Relaxed structures from a DFT study of these cases:
- dichlorobis(cyclopentadienyl)hafnium adsorbed on a full inhibitor layer of acetic acid (bound by AcOH + OH* → C2H3O2* + H2O; 6.7 per nm²) on amorphous HfO2 with 6.7 OH per nm²
- the reaction [C2H3O2]* + HfCp2Cl2 → Cl* + [C2H3O2]Hf(C5H5)2Cl* (HfCp2Cl2 = dichlorobis(cyclopentadienyl)hafnium) at a full inhibitor layer of acetic acid (bound by AcOH + OH* → C2H3O2* + H2O; 6.7 per nm²) on amorphous HfO2 with 6.7 OH per nm²
- dichlorobis(cyclopentadienyl)hafnium adsorbed on a full inhibitor layer of acetic acid (bound by AcOH + OH* → C2H3O2* + H2O; 6.7 per nm²), less one molecule per cell, on amorphous HfO2 with 6.7 OH per nm²
- the reaction [C2H3O2]* + HfCp2Cl2 → Cl* + [C2H3O2]Hf(C5H5)2Cl* (HfCp2Cl2 = dichlorobis(cyclopentadienyl)hafnium) at a full inhibitor layer of acetic acid (bound by AcOH + OH* → C2H3O2* + H2O; 6.7 per nm²), less one molecule per cell, on amorphous HfO2 with 6.7 OH per nm²
- the reaction O-H* + HfCp2Cl2 → O-Hf(C5H5)Cl2* + CpH (HfCp2Cl2 = dichlorobis(cyclopentadienyl)hafnium) at a full inhibitor layer of acetic acid (bound by AcOH + OH* → C2H3O2* + H2O; 6.7 per nm²), less one molecule per cell, on amorphous HfO2 with 6.7 OH per nm²
- the reaction O-H* + HfCp2Cl2 → O-Hf(C5H5)2Cl* + HCl (HfCp2Cl2 = dichlorobis(cyclopentadienyl)hafnium) at a full inhibitor layer of acetic acid (bound by AcOH + OH* → C2H3O2* + H2O; 6.7 per nm²), less one molecule per cell, on amorphous HfO2 with 6.7 OH per nm²

They can include metastable forms and reference structures, such as a clean host or a free molecule. Learned potentials proposed many of the starting structures, and made any amorphous part.

A slab (C14H28Hf28O70), relaxed in r2SCAN+rVV10 with the first 49 atoms held:
140
Lattice="11.0452 0 0 -0.3012 10.8186 0 0 0 30" pbc="T T F"
H 3.936 6.808 6
O 4.147 7.473 6.655
H 0.503 1.544 7.021
H 2.618 3.776 7.005
O 1.034 0.885 7.479
O 1.971 3.436 7.627
H 6.892 8.544 7.691
O 1.544 9.102 7.87
O 9.528 8.735 8.066
Hf 3.057 7.979 8.209
H 4.377 10.627 8.22
O 2.018 6.307 8.3
O 4.565 9.685 8.312
O 6.901 8.257 8.61
Hf -0.088 9.996 8.559
O 10.165 4.413 8.75
Hf 2.333 1.742 8.914
O 4.261 1.958 8.916
Hf 1.026 4.792 8.981
H 6.879 6.044 8.958
O 9.872 0.572 9.287
O 6.962 5.309 9.578
O 7.571 2.533 9.751
Hf 8.725 8.243 9.782
O 1.72 0.124 9.932
Hf 5.617 9.168 10.042
O 1.548 3.061 10.13
Hf 8.717 4.309 10.109
O 3.958 7.954 10.117
Hf 5.618 2.347 10.356
O 9.403 6.454 10.389
O 10.53 9.066 10.431
O 5.564 0.263 10.567
Hf 8.797 1.012 10.78
O 7.66 9.826 10.836
O 0.983 5.385 10.872
O 5.046 4.194 10.951
O 6.887 7.56 10.973
O 9.74 2.813 11.216
Hf 6.206 5.764 11.69
O 1.466 8.172 11.661
Hf 0.733 10.249 11.7
Hf -0.152 6.857 11.828
Hf 0.517 3.438 11.92
O 7.726 4.499 11.956
O 4.279 2.079 12.061
O 6.846 1.814 12.203
Hf 3.387 7.977 12.179
O 5.192 9.052 12.168
O 9.976 0.176 12.214
O 1 1.495 12.328
O 4.172 6.111 12.334
O 2.8 10.16 12.547
O 10.299 5.015 12.574
Hf 5.199 0.303 12.662
Hf 4.012 4 12.676
O 9.395 8.093 12.784
Hf 7.391 8.681 12.78
O 2.134 3.884 13.325
O 6.759 6.824 13.468
O 6.682 10.456 13.508
Hf 7.346 3.115 13.694
O 5.604 4.132 13.738
O 0.402 9.894 13.685
Hf 10.721 1.049 13.933
O 0.429 6.821 13.899
O 8.775 1.706 14.223
O 10.957 3.097 14.222
O 3.005 8.103 14.23
O 4.301 0.374 14.532
Hf 10.229 5.08 14.543
Hf 2.209 10.049 14.63
O 8.255 4.63 14.792
Hf 10.118 8.604 14.861
O 7.929 8.744 14.87
O 1.56 1.17 15.039
Hf 7.93 0.119 15.221
O 6.48 1.818 15.249
Hf 1.773 3.185 15.259
O 9.629 10.56 15.297
Hf 7.408 6.602 15.388
O 9.42 6.73 15.38
Hf 1.85 6.845 15.389
O 3.377 5.509 15.451
O 0.81 4.999 15.757
O 0.988 8.675 15.762
O 3.78 2.889 16.011
O 5.664 7.864 16.067
O 5.806 10.071 16.215
Hf 4.894 1.202 16.263
O 6.239 5.202 16.504
C 5.677 8.898 16.749
O 3.034 10.362 16.683
Hf 4.304 4.698 16.946
O 9.696 8.612 17.12
H 6.847 4.725 17.152
O 8.204 0.635 17.291
O 1.085 2.76 17.26
O 7.919 7.263 17.409
O 1.941 7.038 17.573
C 2.816 0.134 17.73
H 0.728 0.16 17.663
C 8.921 7.931 17.824
O 6.187 1.249 18.028
H 1.078 9.421 18.097
C 7.409 0.992 18.204
O 3.469 1.081 18.199
C 1.523 3.435 18.233
O 2.526 4.194 18.158
O 3.964 6.366 18.211
C 5.581 8.877 18.245
C 1.209 10.49 18.257
C 2.823 6.872 18.447
O 7.458 4.109 18.537
O 5.251 3.816 18.627
H 5.537 7.863 18.621
H 6.462 9.386 18.639
H 4.715 9.461 18.566
C 6.408 3.95 19.176
C 9.178 7.866 19.309
H 1.099 10.787 19.298
H -0.111 3.996 19.436
C 0.772 3.355 19.526
H 9.555 6.866 19.541
C 7.982 1.091 19.587
H 8.553 2.02 19.641
H 9.913 8.61 19.611
H 0.417 2.339 19.689
H 8.671 0.264 19.756
C 2.537 7.289 19.857
H 8.248 7.989 19.864
H 1.528 7.681 19.955
H 3.264 8.044 20.164
H 7.197 1.109 20.34
H 1.383 3.695 20.358
H 2.679 6.425 20.507
C 6.405 3.942 20.682
H 5.947 4.875 21.02
H 5.783 3.127 21.051
H 7.415 3.876 21.081

A slab (C24Cl2H38Hf29O70), relaxed in r2SCAN+rVV10 with the first 49 atoms held:
163
Lattice="11.0452 0 0 -0.3012 10.8186 0 0 0 32.5" pbc="T T F"
H 3.936 6.808 6
O 4.147 7.473 6.655
H 0.503 1.544 7.021
H 2.618 3.776 7.005
O 1.034 0.885 7.479
O 1.971 3.436 7.627
H 6.892 8.544 7.691
O 1.544 9.102 7.869
O 9.528 8.735 8.066
Hf 3.057 7.979 8.209
H 4.377 10.627 8.22
O 2.018 6.307 8.3
O 4.565 9.685 8.312
O 6.901 8.257 8.61
Hf -0.088 9.996 8.559
O 10.165 4.413 8.75
Hf 2.333 1.742 8.914
O 4.261 1.958 8.916
Hf 1.026 4.792 8.981
H 6.879 6.044 8.958
O 9.872 0.572 9.287
O 6.962 5.309 9.578
O 7.571 2.533 9.751
Hf 8.725 8.243 9.782
O 1.72 0.124 9.932
Hf 5.617 9.168 10.042
O 1.548 3.061 10.13
Hf 8.717 4.309 10.109
O 3.958 7.954 10.117
Hf 5.618 2.347 10.356
O 9.403 6.454 10.389
O 10.53 9.066 10.431
O 5.564 0.263 10.567
Hf 8.797 1.012 10.78
O 7.66 9.826 10.836
O 0.983 5.385 10.872
O 5.046 4.194 10.951
O 6.887 7.56 10.973
O 9.74 2.813 11.216
Hf 6.206 5.764 11.69
O 1.466 8.172 11.661
Hf 0.733 10.249 11.7
Hf -0.152 6.857 11.828
Hf 0.517 3.438 11.92
O 7.726 4.499 11.956
O 4.279 2.079 12.061
O 6.846 1.814 12.203
Hf 3.387 7.977 12.179
O 5.192 9.052 12.168
O 9.957 0.152 12.211
O 0.988 1.479 12.323
O 4.177 6.106 12.351
O 10.291 5.028 12.566
O 2.814 10.175 12.561
Hf 5.173 0.298 12.681
Hf 4.029 3.99 12.685
O 9.395 8.083 12.783
Hf 7.398 8.679 12.775
O 2.143 3.871 13.299
O 6.776 6.817 13.455
O 6.665 10.445 13.53
Hf 7.37 3.125 13.663
O 0.411 9.857 13.693
O 5.613 4.091 13.767
Hf 10.661 1.02 13.915
O 0.444 6.836 13.9
O 10.892 3.084 14.123
O 3.034 8.137 14.225
O 8.734 1.689 14.277
Hf 10.259 5.102 14.528
O 4.276 0.48 14.561
Hf 2.22 10.064 14.651
O 8.253 4.658 14.768
Hf 10.156 8.589 14.885
O 7.941 8.716 14.868
O 1.469 1.1 15.019
Hf 1.71 3.087 15.17
Hf 7.876 0.077 15.261
O 6.494 1.811 15.321
O 9.592 10.54 15.287
Hf 7.431 6.657 15.384
O 9.445 6.725 15.404
Hf 1.932 6.827 15.393
O 0.929 4.959 15.62
O 3.586 5.687 15.619
O 1.05 8.633 15.82
O 3.551 2.938 16.047
O 5.682 7.796 15.982
O 5.703 10.009 16.18
Hf 4.859 1.351 16.325
C 5.448 8.835 16.636
H 8.267 3.034 16.668
O 6.287 5.263 16.668
O 2.963 10.57 16.705
O 0.648 2.753 17.036
O 9.721 8.661 17.078
C 6.557 4.148 17.2
Hf 3.779 4.762 17.294
O 8.09 0.376 17.403
O 7.918 7.36 17.42
O 5.56 3.428 17.541
C 7.953 3.703 17.47
H 8.633 4.554 17.508
O 2.212 6.611 17.535
H 0.627 0.492 17.563
C 2.7 0.33 17.735
C 8.899 8.078 17.814
H 3.933 8.12 17.949
H 0.849 9.69 17.887
C 4.87 8.678 18.006
O 6.057 0.949 18.137
C 0.999 3.292 18.114
O 2.078 3.958 18.231
O 0.112 6.19 18.193
C 1.04 10.726 18.152
C 7.249 0.596 18.325
O 3.342 1.252 18.267
H 8.002 3.15 18.403
C 1.2 6.691 18.404
H 4.718 9.622 18.52
H 5.557 8.041 18.57
H 10.38 2.403 19.09
O 4.439 5.433 19.072
H 1.185 0.12 19.209
H 7.321 5.816 19.182
C 0.107 3.14 19.3
C 9.053 8.233 19.3
H 1.398 8.53 19.415
H 10.69 4.109 19.505
H 9.803 8.986 19.532
C 1.512 7.47 19.645
C 7.695 0.425 19.75
H 9.367 7.274 19.713
H 8.094 8.499 19.741
H 8.752 0.183 19.807
H 6.73 3.262 19.92
H 2.542 7.327 19.958
H 3.138 2.795 20.203
H 0.675 2.862 20.186
C 7.195 5.437 20.187
H 6.802 10.446 20.204
H 7.488 1.331 20.32
H 0.818 7.219 20.447
H 1.731 5.065 20.477
C 6.892 4.102 20.576
Hf 4.811 5.357 20.969
C 3.158 3.465 21.051
C 2.416 4.661 21.201
C 7.208 6.224 21.348
H 7.361 7.287 21.395
Cl 4.519 7.714 21.541
C 6.782 4.073 21.986
C 3.946 3.304 22.209
H 4.587 2.46 22.405
C 2.758 5.24 22.441
Cl 10.319 4.709 22.511
H 9.031 4.844 22.463
C 6.946 5.39 22.465
H 6.601 3.203 22.593
H 2.38 6.172 22.829
C 3.715 4.408 23.065
H 6.866 5.712 23.493
H 4.181 4.585 24.022

A slab (C24ClH37Hf29O70), relaxed in r2SCAN+rVV10 with the first 49 atoms held:
161
Lattice="11.0452 0 0 -0.3012 10.8186 0 0 0 32.5" pbc="T T F"
H 3.936 6.808 6
O 4.147 7.473 6.655
H 0.503 1.544 7.021
H 2.618 3.776 7.005
O 1.034 0.885 7.479
O 1.971 3.436 7.627
H 6.892 8.544 7.691
O 1.544 9.102 7.869
O 9.528 8.735 8.066
Hf 3.057 7.979 8.209
H 4.377 10.627 8.22
O 2.018 6.307 8.3
O 4.565 9.685 8.312
O 6.901 8.257 8.61
Hf -0.088 9.996 8.559
O 10.165 4.413 8.75
Hf 2.333 1.742 8.914
O 4.261 1.958 8.916
Hf 1.026 4.792 8.981
H 6.879 6.044 8.958
O 9.872 0.572 9.287
O 6.962 5.309 9.578
O 7.571 2.533 9.751
Hf 8.725 8.243 9.782
O 1.72 0.124 9.932
Hf 5.617 9.168 10.042
O 1.548 3.061 10.13
Hf 8.717 4.309 10.109
O 3.958 7.954 10.117
Hf 5.618 2.347 10.356
O 9.403 6.454 10.389
O 10.53 9.066 10.431
O 5.564 0.263 10.567
Hf 8.797 1.012 10.78
O 7.66 9.826 10.836
O 0.983 5.385 10.872
O 5.046 4.194 10.951
O 6.887 7.56 10.973
O 9.74 2.813 11.216
Hf 6.206 5.764 11.69
O 1.466 8.172 11.661
Hf 0.733 10.249 11.7
Hf -0.152 6.857 11.828
Hf 0.517 3.438 11.92
O 7.726 4.499 11.956
O 4.279 2.079 12.061
O 6.846 1.814 12.203
Hf 3.387 7.977 12.179
O 5.192 9.052 12.168
O 9.957 0.154 12.214
O 0.987 1.479 12.324
O 4.175 6.107 12.349
O 10.288 5.025 12.558
O 2.811 10.173 12.562
Hf 5.173 0.298 12.682
Hf 4.026 3.993 12.692
O 9.4 8.081 12.789
Hf 7.402 8.68 12.772
O 2.137 3.872 13.307
O 6.777 6.818 13.448
O 6.671 10.445 13.519
Hf 7.369 3.122 13.658
O 0.411 9.858 13.699
O 5.617 4.091 13.763
Hf 10.667 1.024 13.92
O 0.45 6.825 13.893
O 10.893 3.089 14.134
O 3.037 8.135 14.224
O 8.738 1.693 14.282
Hf 10.253 5.103 14.521
O 4.27 0.468 14.561
Hf 2.217 10.063 14.657
O 8.247 4.667 14.757
Hf 10.158 8.589 14.897
O 7.943 8.715 14.867
O 1.469 1.116 15.026
Hf 1.711 3.108 15.191
Hf 7.878 0.077 15.254
O 6.486 1.799 15.304
O 9.597 10.539 15.293
Hf 7.433 6.657 15.375
O 9.45 6.725 15.413
Hf 1.944 6.81 15.371
O 3.554 5.593 15.536
O 0.892 4.971 15.655
O 1.047 8.613 15.824
O 5.67 7.792 15.944
O 3.548 2.913 16.062
O 5.706 10.005 16.15
Hf 4.859 1.335 16.326
H 8.266 2.992 16.629
O 6.278 5.257 16.647
C 5.468 8.83 16.613
O 2.948 10.556 16.71
O 0.69 2.786 17.087
O 9.7 8.645 17.113
C 6.569 4.134 17.154
Hf 3.821 4.766 17.271
O 8.085 0.369 17.391
C 7.966 3.689 17.413
H 8.651 4.536 17.421
O 7.898 7.332 17.414
H 0.611 0.564 17.527
O 5.577 3.403 17.489
O 2.361 6.622 17.489
C 2.675 0.33 17.73
C 8.875 8.043 17.833
H 0.762 9.738 17.854
H 4.127 7.981 18.013
C 4.967 8.672 18.004
O 6.055 0.931 18.132
C 0.992 10.765 18.118
C 1.063 3.324 18.158
C 7.247 0.571 18.318
O 3.328 1.232 18.277
O 2.151 3.972 18.264
H 8.016 3.164 18.363
O 0.357 6.321 18.439
C 1.446 6.857 18.439
H 4.712 9.609 18.488
H 5.764 8.172 18.563
H 2.181 8.759 19.023
O 4.471 5.418 19.07
H 1.128 0.157 19.175
H 10.458 2.45 19.181
H 7.468 5.616 19.269
C 9.023 8.134 19.327
C 0.18 3.201 19.357
H 10.754 4.174 19.523
C 1.903 7.818 19.489
H 6.374 3.135 19.61
H 9.697 8.945 19.597
C 7.695 0.375 19.736
H 9.461 7.195 19.669
H 8.744 0.1 19.779
H 8.049 8.257 19.802
H 2.812 7.445 19.957
H 0.761 2.963 20.246
C 7.25 5.117 20.203
H 1.124 7.98 20.232
H 6.782 10.413 20.195
H 7.522 1.29 20.305
H 1.831 5.208 20.321
C 6.684 3.824 20.379
H 3.063 2.909 20.921
Hf 4.893 5.417 20.964
C 2.417 5.03 21.205
Cl 5.129 7.827 21.325
C 3.077 3.812 21.516
C 7.392 5.693 21.482
H 7.755 6.686 21.688
C 6.498 3.615 21.76
H 6.105 2.713 22.2
C 2.724 5.961 22.209
H 2.415 6.993 22.24
C 6.916 4.778 22.445
C 3.741 3.994 22.756
C 3.554 5.325 23.167
H 4.304 3.247 23.289
H 6.879 4.941 23.512
H 3.968 5.786 24.051

A slab (C24Cl2H38Hf29O70), relaxed in r2SCAN+rVV10 with the first 49 atoms held:
163
Lattice="11.0452 0 0 -0.3012 10.8186 0 0 0 32.5" pbc="T T F"
H 3.936 6.808 6
O 4.147 7.473 6.655
H 0.503 1.544 7.021
H 2.618 3.776 7.005
O 1.034 0.885 7.479
O 1.971 3.436 7.627
H 6.892 8.544 7.691
O 1.544 9.102 7.869
O 9.528 8.735 8.066
Hf 3.057 7.979 8.209
H 4.377 10.627 8.22
O 2.018 6.307 8.3
O 4.565 9.685 8.312
O 6.901 8.257 8.61
Hf -0.088 9.996 8.559
O 10.165 4.413 8.75
Hf 2.333 1.742 8.914
O 4.261 1.958 8.916
Hf 1.026 4.792 8.981
H 6.879 6.044 8.958
O 9.872 0.572 9.287
O 6.962 5.309 9.578
O 7.571 2.533 9.751
Hf 8.725 8.243 9.782
O 1.72 0.124 9.932
Hf 5.617 9.168 10.042
O 1.548 3.061 10.13
Hf 8.717 4.309 10.109
O 3.958 7.954 10.117
Hf 5.618 2.347 10.356
O 9.403 6.454 10.389
O 10.53 9.066 10.431
O 5.564 0.263 10.567
Hf 8.797 1.012 10.78
O 7.66 9.826 10.836
O 0.983 5.385 10.872
O 5.046 4.194 10.951
O 6.887 7.56 10.973
O 9.74 2.813 11.216
Hf 6.206 5.764 11.69
O 1.466 8.172 11.661
Hf 0.733 10.249 11.7
Hf -0.152 6.857 11.828
Hf 0.517 3.438 11.92
O 7.726 4.499 11.956
O 4.279 2.079 12.061
O 6.846 1.814 12.203
Hf 3.387 7.977 12.179
O 5.192 9.052 12.168
O 9.963 0.153 12.208
O 0.989 1.48 12.324
O 4.177 6.108 12.34
O 10.295 5.025 12.569
O 2.812 10.177 12.563
Hf 5.173 0.299 12.678
Hf 4.028 3.997 12.697
O 9.397 8.082 12.785
Hf 7.4 8.68 12.772
O 2.136 3.859 13.3
O 6.771 6.819 13.455
O 6.669 10.447 13.52
Hf 7.379 3.125 13.655
O 0.414 9.861 13.696
O 5.628 4.094 13.756
Hf 10.67 1.022 13.914
O 0.444 6.827 13.9
O 10.901 3.083 14.149
O 3.03 8.136 14.219
O 8.743 1.688 14.262
Hf 10.259 5.099 14.534
O 4.286 0.463 14.565
Hf 2.22 10.067 14.659
O 8.261 4.656 14.768
Hf 10.156 8.594 14.899
O 7.932 8.713 14.864
O 1.478 1.106 15.033
Hf 1.719 3.094 15.185
Hf 7.882 0.08 15.25
O 6.505 1.805 15.315
O 9.594 10.542 15.278
O 3.555 5.611 15.408
Hf 7.435 6.66 15.379
O 9.447 6.727 15.403
Hf 1.923 6.83 15.365
O 0.908 4.952 15.663
O 1.056 8.639 15.817
O 3.608 2.947 15.99
O 5.657 7.771 16.023
O 5.73 9.99 16.174
Hf 4.874 1.334 16.321
O 6.254 5.191 16.575
H 8.332 3.035 16.738
C 5.479 8.831 16.667
O 2.993 10.538 16.721
O 0.807 2.738 17.143
Hf 3.919 4.801 17.113
O 9.666 8.695 17.069
C 6.58 4.114 17.172
O 8.122 0.43 17.376
O 7.902 7.343 17.405
O 5.608 3.375 17.532
C 7.98 3.743 17.491
H 8.623 4.622 17.502
O 2.474 6.616 17.468
H 0.687 0.065 17.637
C 2.769 0.288 17.777
C 8.855 8.096 17.807
O 0.316 6.568 17.998
O 6.082 0.927 18.139
H 4.121 8.063 18.106
C 4.99 8.717 18.075
O 3.392 1.259 18.242
C 1.175 3.379 18.154
O 2.26 4.048 18.196
C 7.302 0.668 18.31
H 1.181 9.505 18.332
C 1.189 10.595 18.325
C 1.473 6.664 18.352
H 8.002 3.259 18.464
H 4.785 9.677 18.537
H 5.779 8.196 18.626
O 4.683 5.518 18.88
H 1.302 0.196 19.312
H 10.696 4.297 19.258
C 9.001 8.272 19.29
H 10.69 2.524 19.371
C 0.282 3.406 19.352
H 9.646 9.12 19.51
C 7.817 0.664 19.722
H 9.462 7.364 19.68
H 8.86 0.363 19.757
C 1.879 6.828 19.784
H 8.029 8.374 19.775
H 2.721 7.51 19.891
H 7.707 1.667 20.144
H 2.214 5.854 20.149
H 5.357 2.227 20.174
H 2.982 3.373 20.224
H 0.848 3.492 20.277
H 6.907 10.811 20.331
Cl 7.719 5.212 20.43
H 1.028 7.16 20.375
Hf 5.351 5.323 20.625
H 2.273 9.592 20.942
C 5.007 2.886 20.958
C 3.731 3.494 20.987
Cl 5.005 7.456 21.627
H -0.185 8.802 21.752
C 0.323 9.746 21.88
C 1.808 9.917 21.882
C 0.047 0.128 22.092
C 2.295 0.562 22.116
C 5.709 3.297 22.122
C 3.657 4.306 22.143
H 10.029 0.319 22.162
H 3.258 1.049 22.174
C 1.086 1.143 22.237
H 0.901 2.192 22.429
H 6.721 3.027 22.381
H 2.822 4.922 22.443
H 2.295 9.311 22.657
C 4.881 4.174 22.85
H 5.144 4.692 23.759

A slab (C19Cl2H32Hf29O70), relaxed in r2SCAN+rVV10 with the first 49 atoms held:
152
Lattice="11.0452 0 0 -0.3012 10.8186 0 0 0 32.5" pbc="T T F"
H 3.936 6.808 6
O 4.147 7.473 6.655
H 0.503 1.544 7.021
H 2.618 3.776 7.005
O 1.034 0.885 7.479
O 1.971 3.436 7.627
H 6.892 8.544 7.691
O 1.544 9.102 7.869
O 9.528 8.735 8.066
Hf 3.057 7.979 8.209
H 4.377 10.627 8.22
O 2.018 6.307 8.3
O 4.565 9.685 8.312
O 6.901 8.257 8.61
Hf -0.088 9.996 8.559
O 10.165 4.413 8.75
Hf 2.333 1.742 8.914
O 4.261 1.958 8.916
Hf 1.026 4.792 8.981
H 6.879 6.044 8.958
O 9.872 0.572 9.287
O 6.962 5.309 9.578
O 7.571 2.533 9.751
Hf 8.725 8.243 9.782
O 1.72 0.124 9.932
Hf 5.617 9.168 10.042
O 1.548 3.061 10.13
Hf 8.717 4.309 10.109
O 3.958 7.954 10.117
Hf 5.618 2.347 10.356
O 9.403 6.454 10.389
O 10.53 9.066 10.431
O 5.564 0.263 10.567
Hf 8.797 1.012 10.78
O 7.66 9.826 10.836
O 0.983 5.385 10.872
O 5.046 4.194 10.951
O 6.887 7.56 10.973
O 9.74 2.813 11.216
Hf 6.206 5.764 11.69
O 1.466 8.172 11.661
Hf 0.733 10.249 11.7
Hf -0.152 6.857 11.828
Hf 0.517 3.438 11.92
O 7.726 4.499 11.956
O 4.279 2.079 12.061
O 6.846 1.814 12.203
Hf 3.387 7.977 12.179
O 5.192 9.052 12.168
O 9.961 0.154 12.21
O 0.988 1.48 12.326
O 4.176 6.108 12.34
O 10.295 5.024 12.568
O 2.811 10.175 12.561
Hf 5.175 0.3 12.678
Hf 4.027 3.997 12.698
O 9.399 8.082 12.786
Hf 7.401 8.679 12.773
O 2.135 3.859 13.301
O 6.772 6.818 13.453
O 6.671 10.447 13.519
Hf 7.379 3.125 13.654
O 0.412 9.862 13.696
O 5.628 4.094 13.756
Hf 10.669 1.023 13.917
O 0.447 6.825 13.9
O 10.9 3.084 14.15
O 3.029 8.136 14.22
O 8.742 1.689 14.268
Hf 10.26 5.1 14.533
O 4.281 0.466 14.56
Hf 2.22 10.066 14.656
O 8.262 4.659 14.763
Hf 10.155 8.595 14.901
O 7.932 8.712 14.865
O 1.476 1.108 15.036
Hf 1.719 3.096 15.188
Hf 7.879 0.078 15.253
O 6.501 1.802 15.311
O 9.593 10.543 15.283
O 3.551 5.605 15.409
Hf 7.436 6.655 15.378
O 9.448 6.728 15.403
Hf 1.924 6.828 15.369
O 0.906 4.954 15.666
O 1.053 8.639 15.816
O 3.604 2.947 15.995
O 5.659 7.764 16.015
O 5.726 9.984 16.161
Hf 4.868 1.334 16.316
O 6.256 5.181 16.569
H 8.332 3.034 16.696
C 5.481 8.825 16.658
O 2.995 10.532 16.712
Hf 3.923 4.804 17.119
O 9.66 8.692 17.078
O 0.816 2.749 17.151
C 6.581 4.102 17.162
O 8.105 0.422 17.384
O 7.902 7.33 17.405
O 5.607 3.368 17.528
C 7.981 3.721 17.468
H 8.624 4.6 17.499
O 2.494 6.628 17.471
H 0.671 0.097 17.636
C 2.758 0.275 17.766
C 8.852 8.082 17.812
O 0.339 6.594 18.004
O 6.059 0.917 18.13
H 4.158 8.027 18.112
C 5.002 8.712 18.068
O 3.366 1.248 18.241
C 1.176 3.396 18.162
O 2.265 4.057 18.213
H 1.145 9.48 18.232
C 7.276 0.654 18.311
C 1.174 10.567 18.294
H 8.006 3.215 18.428
C 1.496 6.7 18.357
H 4.765 9.669 18.521
H 5.811 8.227 18.622
O 4.703 5.515 18.878
H 1.305 0.112 19.305
H 10.59 2.626 19.302
C 0.269 3.436 19.35
H 10.779 4.391 19.311
C 8.992 8.24 19.298
H 9.662 9.065 19.53
C 7.77 0.643 19.729
H 9.415 7.315 19.689
H 8.807 0.325 19.781
C 1.902 6.905 19.783
H 8.02 8.375 19.774
H 2.7 7.642 19.875
H 7.67 1.649 20.147
H 2.304 5.959 20.155
H 5.263 2.225 20.268
H 0.822 3.407 20.286
H 2.946 3.498 20.296
H 6.839 10.803 20.331
Cl 7.757 5.121 20.411
H 1.038 7.189 20.379
Hf 5.394 5.337 20.62
C 4.949 2.923 21.034
C 3.703 3.591 21.056
Cl 5.159 7.506 21.563
C 5.684 3.34 22.173
C 3.682 4.445 22.184
H 6.685 3.03 22.431
H 2.88 5.109 22.471
C 4.908 4.278 22.88
H 5.206 4.814 23.769

A slab (C14H28Hf28O70), relaxed in r2SCAN+rVV10 with the first 49 atoms held:
140
Lattice="11.0452 0 0 -0.3012 10.8186 0 0 0 30" pbc="T T F"
H 3.936 6.808 6
O 4.147 7.473 6.655
H 0.503 1.544 7.021
H 2.618 3.776 7.005
O 1.034 0.885 7.479
O 1.971 3.436 7.627
H 6.892 8.544 7.691
O 1.544 9.102 7.87
O 9.528 8.735 8.066
Hf 3.057 7.979 8.209
H 4.377 10.627 8.22
O 2.018 6.307 8.3
O 4.565 9.685 8.312
O 6.901 8.257 8.61
Hf -0.088 9.996 8.559
O 10.165 4.413 8.75
Hf 2.333 1.742 8.914
O 4.261 1.958 8.916
Hf 1.026 4.792 8.981
H 6.879 6.044 8.958
O 9.872 0.572 9.287
O 6.962 5.309 9.578
O 7.571 2.533 9.751
Hf 8.725 8.243 9.782
O 1.72 0.124 9.932
Hf 5.617 9.168 10.042
O 1.548 3.061 10.13
Hf 8.717 4.309 10.109
O 3.958 7.954 10.117
Hf 5.618 2.347 10.356
O 9.403 6.454 10.389
O 10.53 9.066 10.431
O 5.564 0.263 10.567
Hf 8.797 1.012 10.78
O 7.66 9.826 10.836
O 0.983 5.385 10.872
O 5.046 4.194 10.951
O 6.887 7.56 10.973
O 9.74 2.813 11.216
Hf 6.206 5.764 11.69
O 1.466 8.172 11.661
Hf 0.733 10.249 11.7
Hf -0.152 6.857 11.828
Hf 0.517 3.438 11.92
O 7.726 4.499 11.956
O 4.279 2.079 12.061
O 6.846 1.814 12.203
Hf 3.387 7.977 12.179
O 5.192 9.052 12.168
O 9.976 0.176 12.214
O 1 1.495 12.328
O 4.172 6.111 12.334
O 2.8 10.16 12.547
O 10.299 5.015 12.574
Hf 5.2 0.303 12.662
Hf 4.012 4 12.677
O 9.395 8.093 12.784
Hf 7.391 8.681 12.78
O 2.134 3.884 13.326
O 6.76 6.824 13.468
O 6.682 10.456 13.508
Hf 7.347 3.115 13.694
O 5.604 4.131 13.739
O 0.402 9.894 13.685
Hf 10.72 1.049 13.933
O 0.429 6.821 13.899
O 8.775 1.705 14.223
O 10.957 3.097 14.223
O 3.005 8.104 14.229
O 4.301 0.373 14.532
Hf 10.23 5.081 14.543
Hf 2.209 10.049 14.63
O 8.256 4.63 14.791
Hf 10.119 8.603 14.861
O 7.929 8.744 14.871
O 1.559 1.17 15.039
Hf 7.93 0.118 15.222
O 6.479 1.817 15.249
Hf 1.773 3.185 15.259
O 9.629 10.559 15.297
O 3.38 5.514 15.449
Hf 7.408 6.603 15.388
O 9.421 6.73 15.382
Hf 1.85 6.845 15.389
O 0.812 4.998 15.757
O 0.988 8.675 15.762
O 3.78 2.89 16.006
O 5.663 7.863 16.066
O 5.806 10.07 16.215
Hf 4.893 1.202 16.262
O 6.241 5.202 16.504
C 5.675 8.897 16.748
O 3.034 10.362 16.683
Hf 4.306 4.699 16.943
O 9.696 8.613 17.121
H 6.849 4.726 17.154
O 8.203 0.634 17.292
O 1.082 2.756 17.262
O 7.917 7.266 17.409
O 1.941 7.036 17.573
C 2.815 0.135 17.73
H 0.727 0.151 17.657
C 8.919 7.934 17.825
O 6.185 1.247 18.028
O 2.532 4.187 18.148
H 1.083 9.419 18.104
C 7.408 0.992 18.204
O 3.466 1.084 18.197
C 1.541 3.414 18.236
O 3.964 6.364 18.212
C 5.576 8.875 18.244
C 1.208 10.49 18.257
C 2.822 6.866 18.448
O 7.458 4.111 18.538
O 5.251 3.814 18.625
H 5.537 7.861 18.619
H 6.451 9.391 18.641
H 4.704 9.451 18.562
C 6.406 3.954 19.175
C 9.172 7.872 19.311
H 1.095 10.794 19.296
H 9.552 6.874 19.544
C 7.979 1.095 19.588
H 8.548 2.025 19.64
H 0.333 2.346 19.638
C 0.836 3.307 19.553
H 0.07 4.088 19.58
H 9.902 8.62 19.614
H 8.67 0.269 19.759
C 2.531 7.272 19.86
H 8.239 7.992 19.862
H 1.536 7.7 19.951
H 3.283 7.989 20.194
H 7.194 1.112 20.339
H 1.529 3.466 20.375
H 2.625 6.389 20.494
C 6.401 3.952 20.681
H 5.936 4.884 21.014
H 5.783 3.135 21.053
H 7.41 3.894 21.082
